Relaxed structures from a DFT study of these cases:
- MoF6 adsorbed on bare TiC(100)
- the reaction MoF6 → MoF4* + F* + F* (in which further bonds part too) on bare TiC(100)

They can include metastable forms and reference structures, such as a clean host or a free molecule. Learned potentials proposed many of the starting structures, and made any amorphous part.

A slab (C52F6MoTi52), relaxed in r2SCAN+rVV10 with the first 52 atoms held:
111
Lattice="11.0156 0 0 0 11.0156 0 0 0 25" pbc="T T F"
C 0 0 6
Ti 2.118 0.424 6
C 4.237 0.847 6
Ti 6.355 1.271 6
C 8.474 1.695 6
Ti 10.592 2.118 6
C 1.695 2.542 6
Ti 3.813 2.966 6
C 5.932 3.389 6
Ti 8.05 3.813 6
C 10.168 4.237 6
Ti 1.271 4.66 6
C 3.389 5.084 6
Ti 5.508 5.508 6
C 7.626 5.932 6
Ti 9.745 6.355 6
C 0.847 6.779 6
Ti 2.966 7.203 6
C 5.084 7.626 6
Ti 7.203 8.05 6
C 9.321 8.474 6
Ti 0.424 8.897 6
C 2.542 9.321 6
Ti 4.66 9.745 6
C 6.779 10.168 6
Ti 8.897 10.592 6
Ti 0 0 8.16
C 2.118 0.424 8.16
Ti 4.237 0.847 8.16
C 6.355 1.271 8.16
Ti 8.474 1.695 8.16
C 10.592 2.118 8.16
Ti 1.695 2.542 8.16
C 3.813 2.966 8.16
Ti 5.932 3.389 8.16
C 8.05 3.813 8.16
Ti 10.168 4.237 8.16
C 1.271 4.66 8.16
Ti 3.389 5.084 8.16
C 5.508 5.508 8.16
Ti 7.626 5.932 8.16
C 9.745 6.355 8.16
Ti 0.847 6.779 8.16
C 2.966 7.203 8.16
Ti 5.084 7.626 8.16
C 7.203 8.05 8.16
Ti 9.321 8.474 8.16
C 0.424 8.897 8.16
Ti 2.542 9.321 8.16
C 4.66 9.745 8.16
Ti 6.779 10.168 8.16
C 8.897 10.592 8.16
Ti 2.107 0.413 10.32
C 4.243 0.85 10.308
Ti 6.354 1.271 10.288
C 8.475 1.695 10.311
Ti 10.591 2.111 10.296
C 1.691 2.549 10.307
Ti 3.815 2.971 10.286
C 5.932 3.39 10.309
Ti 8.047 3.808 10.286
C 10.168 4.227 10.31
Ti 1.27 4.659 10.295
C 3.389 5.085 10.314
Ti 5.51 5.51 10.291
C 7.62 5.932 10.306
Ti 9.751 6.37 10.321
C 0.845 6.787 10.338
Ti 2.956 7.211 10.319
C 5.088 7.629 10.317
Ti 7.208 8.053 10.297
C 9.335 8.477 10.339
Ti 0.422 8.898 10.341
C 2.535 9.32 10.338
Ti 4.662 9.745 10.295
C 6.778 10.165 10.314
Ti 8.917 10.578 10.328
C 0.001 11 10.338
C 2.143 0.492 12.434
Ti 4.244 0.874 12.381
Ti 8.456 1.694 12.389
Ti 1.709 2.55 12.386
Ti 5.931 3.391 12.392
Ti 10.146 4.219 12.385
Ti 3.404 5.081 12.394
Ti 7.621 5.913 12.384
C 9.688 6.306 12.433
Ti 5.096 7.618 12.399
Ti 6.775 10.182 12.393
Ti 11.006 0.079 12.543
C 6.355 1.277 12.484
C 10.587 2.119 12.492
C 3.822 2.97 12.483
C 8.043 3.806 12.482
C 1.277 4.645 12.486
C 5.509 5.501 12.487
Ti 0.857 6.681 12.493
C 3.001 7.18 12.491
C 7.2 8.048 12.495
Ti 9.244 8.451 12.545
Ti 2.637 9.348 12.493
C 4.68 9.751 12.49
C 8.863 10.616 12.474
C 0.486 8.856 12.667
F 0.321 6.795 14.484
F 9.617 8.553 14.514
F 2.326 9.799 14.486
F 0.042 10.712 14.513
Mo 0.641 8.753 14.673
F 2.012 7.836 15.553
F 0.028 9.163 16.396

A slab (C52F6MoTi52), relaxed in r2SCAN+rVV10 with the first 52 atoms held:
111
Lattice="11.0156 0 0 0 11.0156 0 0 0 25" pbc="T T F"
C 0 0 6
Ti 2.118 0.424 6
C 4.237 0.847 6
Ti 6.355 1.271 6
C 8.474 1.695 6
Ti 10.592 2.118 6
C 1.695 2.542 6
Ti 3.813 2.966 6
C 5.932 3.389 6
Ti 8.05 3.813 6
C 10.168 4.237 6
Ti 1.271 4.66 6
C 3.389 5.084 6
Ti 5.508 5.508 6
C 7.626 5.932 6
Ti 9.745 6.355 6
C 0.847 6.779 6
Ti 2.966 7.203 6
C 5.084 7.626 6
Ti 7.203 8.05 6
C 9.321 8.474 6
Ti 0.424 8.897 6
C 2.542 9.321 6
Ti 4.66 9.745 6
C 6.779 10.168 6
Ti 8.897 10.592 6
Ti 0 0 8.16
C 2.118 0.424 8.16
Ti 4.237 0.847 8.16
C 6.355 1.271 8.16
Ti 8.474 1.695 8.16
C 10.592 2.118 8.16
Ti 1.695 2.542 8.16
C 3.813 2.966 8.16
Ti 5.932 3.389 8.16
C 8.05 3.813 8.16
Ti 10.168 4.237 8.16
C 1.271 4.66 8.16
Ti 3.389 5.084 8.16
C 5.508 5.508 8.16
Ti 7.626 5.932 8.16
C 9.745 6.355 8.16
Ti 0.847 6.779 8.16
C 2.966 7.203 8.16
Ti 5.084 7.626 8.16
C 7.203 8.05 8.16
Ti 9.321 8.474 8.16
C 0.424 8.897 8.16
Ti 2.542 9.321 8.16
C 4.66 9.745 8.16
Ti 6.779 10.168 8.16
C 8.897 10.592 8.16
Ti 1.266 4.666 10.243
Ti 2.12 0.428 10.281
C 4.237 0.85 10.308
Ti 6.351 1.265 10.277
C 8.462 1.682 10.307
Ti 10.596 2.133 10.326
Ti 3.796 2.976 10.321
C 5.932 3.39 10.314
Ti 8.044 3.806 10.297
Ti 5.502 5.507 10.279
C 7.629 5.925 10.341
Ti 9.773 6.336 10.315
Ti 2.96 7.194 10.327
C 5.089 7.627 10.309
Ti 7.202 8.047 10.293
C 9.328 8.464 10.338
Ti 0.428 8.903 10.298
C 2.547 9.34 10.311
Ti 4.667 9.752 10.275
C 6.778 10.165 10.303
Ti 8.892 10.59 10.273
C 0.004 11.011 10.311
C 1.691 2.556 10.354
C 10.179 4.237 10.387
C 3.381 5.087 10.356
C 0.851 6.766 10.387
Ti 11.001 0 12.38
Ti 4.268 0.851 12.382
Ti 8.427 1.612 12.375
Ti 5.923 3.351 12.386
F 1.375 4.594 12.351
Ti 7.543 5.929 12.398
Ti 5.097 7.663 12.379
Ti 9.289 8.546 12.396
Ti 2.611 9.39 12.38
Ti 6.768 10.158 12.383
C 2.12 0.441 12.506
C 6.34 1.262 12.484
C 10.533 2.046 12.465
Ti 1.733 2.4 12.527
C 3.835 2.951 12.485
C 7.994 3.779 12.505
Ti 3.538 5.11 12.528
C 5.501 5.516 12.519
C 3.019 7.286 12.464
C 7.193 8.064 12.486
C 0.432 8.951 12.506
C 4.671 9.763 12.485
C 8.879 10.579 12.489
Ti 9.948 4.007 12.637
Ti 0.986 7.066 12.639
C 9.666 6.398 12.668
C 10.454 5.886 13.618
F 1.38 3.147 14.371
F 2.716 5.143 14.37
Mo 0.666 5.067 14.724
F 10.089 3.752 14.762
F 1.274 7.04 14.765
F 0.085 5.458 16.44

A slab (C52F6MoTi52), relaxed in r2SCAN+rVV10 with the first 52 atoms held:
111
Lattice="11.0156 0 0 0 11.0156 0 0 0 25" pbc="T T F"
C 0 0 6
Ti 2.118 0.424 6
C 4.237 0.847 6
Ti 6.355 1.271 6
C 8.474 1.695 6
Ti 10.592 2.118 6
C 1.695 2.542 6
Ti 3.813 2.966 6
C 5.932 3.389 6
Ti 8.05 3.813 6
C 10.168 4.237 6
Ti 1.271 4.66 6
C 3.389 5.084 6
Ti 5.508 5.508 6
C 7.626 5.932 6
Ti 9.745 6.355 6
C 0.847 6.779 6
Ti 2.966 7.203 6
C 5.084 7.626 6
Ti 7.203 8.05 6
C 9.321 8.474 6
Ti 0.424 8.897 6
C 2.542 9.321 6
Ti 4.66 9.745 6
C 6.779 10.168 6
Ti 8.897 10.592 6
Ti 0 0 8.16
C 2.118 0.424 8.16
Ti 4.237 0.847 8.16
C 6.355 1.271 8.16
Ti 8.474 1.695 8.16
C 10.592 2.118 8.16
Ti 1.695 2.542 8.16
C 3.813 2.966 8.16
Ti 5.932 3.389 8.16
C 8.05 3.813 8.16
Ti 10.168 4.237 8.16
C 1.271 4.66 8.16
Ti 3.389 5.084 8.16
C 5.508 5.508 8.16
Ti 7.626 5.932 8.16
C 9.745 6.355 8.16
Ti 0.847 6.779 8.16
C 2.966 7.203 8.16
Ti 5.084 7.626 8.16
C 7.203 8.05 8.16
Ti 9.321 8.474 8.16
C 0.424 8.897 8.16
Ti 2.542 9.321 8.16
C 4.66 9.745 8.16
Ti 6.779 10.168 8.16
C 8.897 10.592 8.16
Ti 1.273 4.667 10.229
Ti 2.123 0.426 10.285
C 4.235 0.85 10.312
Ti 6.351 1.265 10.278
C 8.463 1.68 10.303
Ti 10.604 2.107 10.304
Ti 3.792 2.975 10.328
C 5.932 3.388 10.314
Ti 8.027 3.804 10.277
C 10.177 4.236 10.346
Ti 5.508 5.51 10.275
C 7.627 5.93 10.339
Ti 9.78 6.345 10.327
Ti 2.956 7.195 10.329
C 5.089 7.63 10.312
Ti 7.205 8.047 10.296
C 9.328 8.463 10.344
Ti 0.427 8.901 10.299
C 2.543 9.339 10.318
Ti 4.665 9.751 10.28
C 6.777 10.166 10.308
Ti 8.89 10.591 10.277
C 0.002 11.014 10.316
C 1.69 2.558 10.368
C 3.375 5.086 10.356
C 0.852 6.769 10.379
Ti 4.266 0.853 12.386
Ti 8.44 1.64 12.374
Ti 5.933 3.351 12.383
Ti 9.995 4.061 12.407
Ti 7.554 5.93 12.395
Ti 5.094 7.668 12.38
Ti 9.281 8.548 12.407
Ti 2.599 9.382 12.388
Ti 6.767 10.169 12.385
Ti 10.995 11.014 12.386
C 2.117 0.439 12.52
C 6.347 1.26 12.489
C 10.539 2.081 12.475
Ti 1.721 2.392 12.549
C 3.832 2.948 12.492
C 8.027 3.781 12.484
F 1.298 4.622 12.466
Ti 3.565 5.122 12.497
C 5.515 5.511 12.51
C 3.007 7.258 12.47
C 7.205 8.052 12.495
C 0.428 8.956 12.511
C 4.671 9.756 12.489
C 8.887 10.578 12.489
Ti 0.936 7.057 12.637
C 9.746 6.342 12.658
C 10.366 5.768 13.734
F 2.899 5.039 14.418
F 1.268 3.129 14.464
Mo 0.959 5.145 14.721
F 1.267 7.153 14.736
F 9.823 5.837 15.139
F 1.018 5.316 16.552

A slab (C52F6MoTi52), relaxed in r2SCAN+rVV10 with the first 52 atoms held:
111
Lattice="11.0156 0 0 0 11.0156 0 0 0 25" pbc="T T F"
C 0 0 6
Ti 2.118 0.424 6
C 4.237 0.847 6
Ti 6.355 1.271 6
C 8.474 1.695 6
Ti 10.592 2.118 6
C 1.695 2.542 6
Ti 3.813 2.966 6
C 5.932 3.389 6
Ti 8.05 3.813 6
C 10.168 4.237 6
Ti 1.271 4.66 6
C 3.389 5.084 6
Ti 5.508 5.508 6
C 7.626 5.932 6
Ti 9.745 6.355 6
C 0.847 6.779 6
Ti 2.966 7.203 6
C 5.084 7.626 6
Ti 7.203 8.05 6
C 9.321 8.474 6
Ti 0.424 8.897 6
C 2.542 9.321 6
Ti 4.66 9.745 6
C 6.779 10.168 6
Ti 8.897 10.592 6
Ti 0 0 8.16
C 2.118 0.424 8.16
Ti 4.237 0.847 8.16
C 6.355 1.271 8.16
Ti 8.474 1.695 8.16
C 10.592 2.118 8.16
Ti 1.695 2.542 8.16
C 3.813 2.966 8.16
Ti 5.932 3.389 8.16
C 8.05 3.813 8.16
Ti 10.168 4.237 8.16
C 1.271 4.66 8.16
Ti 3.389 5.084 8.16
C 5.508 5.508 8.16
Ti 7.626 5.932 8.16
C 9.745 6.355 8.16
Ti 0.847 6.779 8.16
C 2.966 7.203 8.16
Ti 5.084 7.626 8.16
C 7.203 8.05 8.16
Ti 9.321 8.474 8.16
C 0.424 8.897 8.16
Ti 2.542 9.321 8.16
C 4.66 9.745 8.16
Ti 6.779 10.168 8.16
C 8.897 10.592 8.16
Ti 2.112 0.409 10.321
C 4.243 0.847 10.306
Ti 6.353 1.269 10.291
C 8.474 1.694 10.314
Ti 10.593 2.12 10.295
C 1.695 2.551 10.31
Ti 3.816 2.971 10.286
C 5.931 3.388 10.309
Ti 8.048 3.808 10.286
C 10.172 4.23 10.308
Ti 1.272 4.667 10.296
C 3.388 5.084 10.311
Ti 5.509 5.507 10.288
C 7.62 5.929 10.308
Ti 9.757 6.367 10.32
C 0.846 6.795 10.338
Ti 2.946 7.217 10.328
C 5.085 7.629 10.314
Ti 7.201 8.05 10.295
C 9.328 8.474 10.338
Ti 0.426 8.896 10.34
C 2.528 9.317 10.339
Ti 4.655 9.741 10.297
C 6.775 10.166 10.317
Ti 8.907 10.584 10.319
C 0.003 11.008 10.337
C 2.175 0.473 12.433
Ti 4.242 0.866 12.384
Ti 8.459 1.698 12.394
Ti 1.717 2.56 12.385
Ti 5.932 3.388 12.392
Ti 10.154 4.229 12.386
Ti 3.406 5.085 12.389
Ti 7.619 5.905 12.381
C 9.72 6.288 12.434
Ti 5.088 7.612 12.393
Ti 6.768 10.176 12.398
Ti 11.006 0.097 12.493
C 6.354 1.278 12.486
C 10.586 2.134 12.486
C 3.82 2.973 12.482
C 8.041 3.809 12.483
C 1.276 4.66 12.492
C 5.508 5.502 12.484
Ti 0.858 6.7 12.543
C 2.999 7.179 12.474
C 7.183 8.044 12.489
Ti 9.227 8.447 12.493
Ti 2.619 9.343 12.544
C 4.664 9.747 12.495
C 8.862 10.614 12.492
C 0.362 8.938 12.668
F 0.804 7.082 14.514
F 9.536 7.998 14.485
F 2.246 9.241 14.515
F 0.525 10.999 14.484
Mo 0.208 9.041 14.675
F 9.854 9.956 15.56
F 0.824 8.628 16.395

A slab (C52F6MoTi52), relaxed in r2SCAN+rVV10 with the first 52 atoms held:
111
Lattice="11.0156 0 0 0 11.0156 0 0 0 25" pbc="T T F"
C 0 0 6
Ti 2.118 0.424 6
C 4.237 0.847 6
Ti 6.355 1.271 6
C 8.474 1.695 6
Ti 10.592 2.118 6
C 1.695 2.542 6
Ti 3.813 2.966 6
C 5.932 3.389 6
Ti 8.05 3.813 6
C 10.168 4.237 6
Ti 1.271 4.66 6
C 3.389 5.084 6
Ti 5.508 5.508 6
C 7.626 5.932 6
Ti 9.745 6.355 6
C 0.847 6.779 6
Ti 2.966 7.203 6
C 5.084 7.626 6
Ti 7.203 8.05 6
C 9.321 8.474 6
Ti 0.424 8.897 6
C 2.542 9.321 6
Ti 4.66 9.745 6
C 6.779 10.168 6
Ti 8.897 10.592 6
Ti 0 0 8.16
C 2.118 0.424 8.16
Ti 4.237 0.847 8.16
C 6.355 1.271 8.16
Ti 8.474 1.695 8.16
C 10.592 2.118 8.16
Ti 1.695 2.542 8.16
C 3.813 2.966 8.16
Ti 5.932 3.389 8.16
C 8.05 3.813 8.16
Ti 10.168 4.237 8.16
C 1.271 4.66 8.16
Ti 3.389 5.084 8.16
C 5.508 5.508 8.16
Ti 7.626 5.932 8.16
C 9.745 6.355 8.16
Ti 0.847 6.779 8.16
C 2.966 7.203 8.16
Ti 5.084 7.626 8.16
C 7.203 8.05 8.16
Ti 9.321 8.474 8.16
C 0.424 8.897 8.16
Ti 2.542 9.321 8.16
C 4.66 9.745 8.16
Ti 6.779 10.168 8.16
C 8.897 10.592 8.16
Ti 1.265 4.648 10.241
C 0.008 -0.001 10.325
Ti 2.119 0.433 10.294
C 4.232 0.85 10.316
Ti 6.355 1.268 10.282
C 8.467 1.686 10.312
Ti 10.614 2.13 10.328
C 1.691 2.564 10.338
Ti 3.789 2.96 10.32
C 5.94 3.386 10.311
Ti 8.045 3.802 10.292
Ti 5.51 5.507 10.273
C 7.616 5.925 10.334
Ti 9.767 6.347 10.339
Ti 2.949 7.203 10.318
C 5.084 7.631 10.309
Ti 7.195 8.055 10.288
C 9.322 8.476 10.329
Ti 0.427 8.903 10.295
C 2.542 9.33 10.316
Ti 4.661 9.749 10.282
C 6.777 10.166 10.308
Ti 8.895 10.593 10.282
C 10.187 4.23 10.378
C 3.378 5.082 10.356
C 0.851 6.768 10.378
Ti 4.267 0.841 12.389
Ti 8.448 1.645 12.385
Ti 5.928 3.361 12.384
Ti 3.51 5.099 12.408
Ti 7.544 5.939 12.387
C 9.693 6.355 12.442
Ti 5.077 7.652 12.38
Ti 9.279 8.546 12.402
Ti 2.577 9.357 12.391
Ti 6.764 10.166 12.386
Ti 11.006 11.006 12.394
C 2.129 0.419 12.518
C 6.352 1.26 12.488
C 10.55 2.079 12.49
C 3.861 2.966 12.477
C 8.046 3.788 12.513
F 1.311 4.664 12.453
C 5.493 5.504 12.49
C 3.002 7.231 12.477
C 7.188 8.059 12.488
C 0.455 8.914 12.509
C 4.668 9.751 12.486
C 8.891 10.585 12.489
Ti 10.022 4.07 12.558
Ti 0.895 6.963 12.583
Ti 1.743 2.403 12.666
C 9.869 6.676 13.755
F 1.741 2.85 14.415
F 10.527 4.393 14.504
F 1.393 6.236 14.543
Mo 10.582 6.278 15.356
F 10.992 7.89 16.196
F 9.163 5.7 16.403
